Relaxed structures: Im-3m Ta(110) on Pn-3m Ag2O(110)

4 cells of Ta(110) on 1 of Ag2O(110), with [1-10] along [001]; the film is strained by +1.5% and +1.5% in the plane and −1.6% along its normal. The learned potential PET-MAD placed the film on the substrate, for up to three pairs of terminations. DFT then relaxed up to 6 Å on each side of the interface, with the rest of the substrate held and the rest of the film rigid, and the same atoms of each slab alone.

The interface (Ag28O14Ta20), relaxed in r2SCAN+rVV10:
62
Lattice="4.7286 0 0 0 6.6872 0 0 0 46.08" pbc="T T F"
Ag 2.149 0.013 7.029
O 0.094 0.017 7.697
O 2.53 3.36 7.785
Ag 3.848 1.828 7.974
Ag 3.861 4.883 7.962
Ag 1.35 3.36 9.444
Ag 1.008 0.007 9.608
Ag 3.593 1.687 11.146
O 0.085 3.356 11.091
O 2.38 0.013 11.175
Ag 3.591 5.024 11.153
Ag 1.182 0 12.827
Ag 1.182 3.344 12.827
O 0 0 14.499
Ag 3.546 1.672 14.499
O 2.364 3.344 14.499
Ag 3.546 5.015 14.499
Ag 1.182 0 16.171
Ag 1.182 3.344 16.171
O 2.364 0 17.843
Ag 3.546 1.672 17.843
O 0 3.344 17.843
Ag 3.546 5.015 17.843
Ag 1.182 0 19.515
Ag 1.182 3.344 19.515
O 0 0 21.186
Ag 3.546 1.672 21.186
O 2.364 3.344 21.186
Ag 3.546 5.015 21.186
Ag 1.182 0 22.858
Ag 1.182 3.344 22.858
Ag 3.542 4.98 24.228
O 2.336 0.002 24.546
Ag 3.574 1.65 24.599
O 0.068 3.314 24.579
Ag 0.59 6.37 25.909
Ag 1.774 3.537 25.952
Ag 3.048 5.587 27.161
Ag 4.128 2.987 27.526
Ag 1.887 1.393 27.688
O 1.272 4.594 28.862
O 4.556 6.505 28.852
Ta 4.122 1.347 29.995
Ta 1.747 3.054 29.986
Ta 4.161 4.738 29.974
Ta 1.698 6.317 29.986
Ta 1.739 1.354 32.256
Ta 4.127 3.033 32.262
Ta 1.769 4.699 32.288
Ta 4.098 6.377 32.28
Ta 4.116 1.359 34.541
Ta 1.752 3.031 34.541
Ta 4.116 4.703 34.541
Ta 1.752 6.375 34.541
Ta 1.754 1.358 36.874
Ta 4.118 3.03 36.874
Ta 1.754 4.702 36.874
Ta 4.118 6.374 36.874
Ta 4.125 1.357 39.039
Ta 1.761 3.028 39.039
Ta 4.125 4.7 39.039
Ta 1.761 6.372 39.039

The strained slab of Im-3m Ta(110) alone (Ta20), relaxed in r2SCAN+rVV10:
20
Lattice="4.7286 0 0 0 6.6872 0 0 0 22.4" pbc="T T F"
Ta 4.112 1.336 6.728
Ta 1.748 3.008 6.728
Ta 4.112 4.68 6.728
Ta 1.748 6.351 6.728
Ta 1.748 1.336 8.916
Ta 4.112 3.008 8.916
Ta 1.748 4.68 8.916
Ta 4.112 6.351 8.916
Ta 4.111 1.336 11.201
Ta 1.747 3.007 11.201
Ta 4.111 4.679 11.201
Ta 1.747 6.351 11.201
Ta 1.748 1.335 13.534
Ta 4.113 3.007 13.534
Ta 1.748 4.678 13.534
Ta 4.113 6.35 13.534
Ta 4.12 1.333 15.699
Ta 1.755 3.005 15.699
Ta 4.12 4.677 15.699
Ta 1.755 6.348 15.699
